Relaxed surfaces of MgTa2O6 (Pbcn)

Miller indices refer to the conventional cell with roughly a = 14.2 Å, b = 5.7 Å, c = 5.0 Å. A slab's termination, or an adsorbate's site, needn't be the most stable one. Unless it was free, the lattice is the bulk crystal's, which may come from another functional.

A (310) slab (12 Mg, 72 O and 24 Ta atoms), relaxed in r2SCAN:
108
Lattice="5.0378 0 0 0 22.2509 0 0 0 26.8977" pbc="T T F"
O 3.184 4.372 7.258
O 4.372 15.498 7.258
O 2.327 1.813 8.673
O 0.358 5.526 8.656
O 0.192 12.939 8.673
O 2.161 16.652 8.656
Ta 3.74 4.571 8.861
Ta 3.817 15.697 8.861
O 4.5 10.16 9.236
O 3.056 21.285 9.236
O 4.665 2.793 9.341
O 2.936 6.463 9.318
O 2.892 13.918 9.341
O 4.621 17.589 9.318
Ta 3.627 0.789 9.504
Mg 3.879 8.232 9.536
Ta 3.93 11.914 9.504
Mg 3.678 19.358 9.536
O 0.455 0.455 10.022
O 2.064 11.58 10.022
O 2.125 4.098 10.132
O 0.65 7.891 10.141
O 0.394 15.224 10.132
O 1.869 19.017 10.141
Ta 1.249 6.137 10.233
Ta 1.27 17.262 10.233
Ta 1.229 2.373 10.365
Ta 1.29 13.498 10.365
Mg 1.188 9.829 10.583
Mg 1.331 20.954 10.583
O 2.868 1.266 11.134
O 4.679 5.24 11.122
O 2.965 8.915 11.134
O 4.688 12.391 11.134
O 2.878 16.365 11.122
O 4.592 20.041 11.134
O 0.478 2.457 12.053
O 2.083 6.18 12.101
O 2.041 13.582 12.053
O 0.436 17.306 12.101
O 0.324 9.923 12.368
O 2.194 21.048 12.368
Ta 3.705 5.175 12.766
Ta 3.697 9.062 12.825
Ta 3.851 16.3 12.766
Ta 3.86 20.187 12.825
O 2.974 3.524 12.913
O 4.583 14.65 12.913
Mg 3.814 1.628 12.983
O 4.587 7.31 13.028
Mg 3.742 12.754 12.983
O 2.97 18.435 13.028
O 2.829 10.856 13.096
O 4.728 21.981 13.096
O 0.31 4.92 13.802
O 2.209 16.046 13.802
Mg 1.224 3.022 13.915
O 2.068 8.466 13.87
Mg 1.295 14.148 13.915
O 0.451 19.592 13.87
O 2.064 1.126 13.985
O 0.455 12.252 13.985
Ta 1.178 6.714 14.073
Ta 1.186 10.601 14.132
Ta 1.341 17.84 14.073
Ta 1.333 21.727 14.132
O 2.843 5.853 14.53
O 4.713 16.979 14.53
O 4.56 2.193 14.844
O 4.602 9.596 14.797
O 2.997 13.319 14.844
O 2.955 20.721 14.797
O 2.169 3.385 15.763
O 0.446 6.861 15.764
O 2.16 10.536 15.776
O 0.35 14.51 15.763
O 2.073 17.986 15.764
O 0.359 21.661 15.776
Mg 3.707 5.947 16.314
Mg 3.85 17.073 16.314
Ta 3.809 2.278 16.533
Ta 3.747 13.403 16.533
Ta 3.768 9.639 16.665
Ta 3.789 20.765 16.665
O 2.912 0.552 16.766
O 3.169 7.885 16.757
O 4.644 11.678 16.766
O 4.388 19.01 16.757
O 4.583 4.195 16.875
O 2.973 15.321 16.875
Ta 1.411 3.862 17.394
Mg 1.36 7.543 17.362
Ta 1.108 14.987 17.394
Mg 1.159 18.669 17.362
O 0.373 1.858 17.557
O 0.417 9.312 17.579
O 2.146 12.983 17.557
O 2.102 20.438 17.579
O 1.981 5.616 17.662
O 0.538 16.742 17.662
Ta 1.298 0.079 18.036
Ta 1.221 11.205 18.036
O 2.71 2.837 18.225
O 2.877 10.25 18.242
O 4.846 13.963 18.225
O 4.68 21.375 18.242
O 1.854 0.278 19.64
O 0.665 11.404 19.64
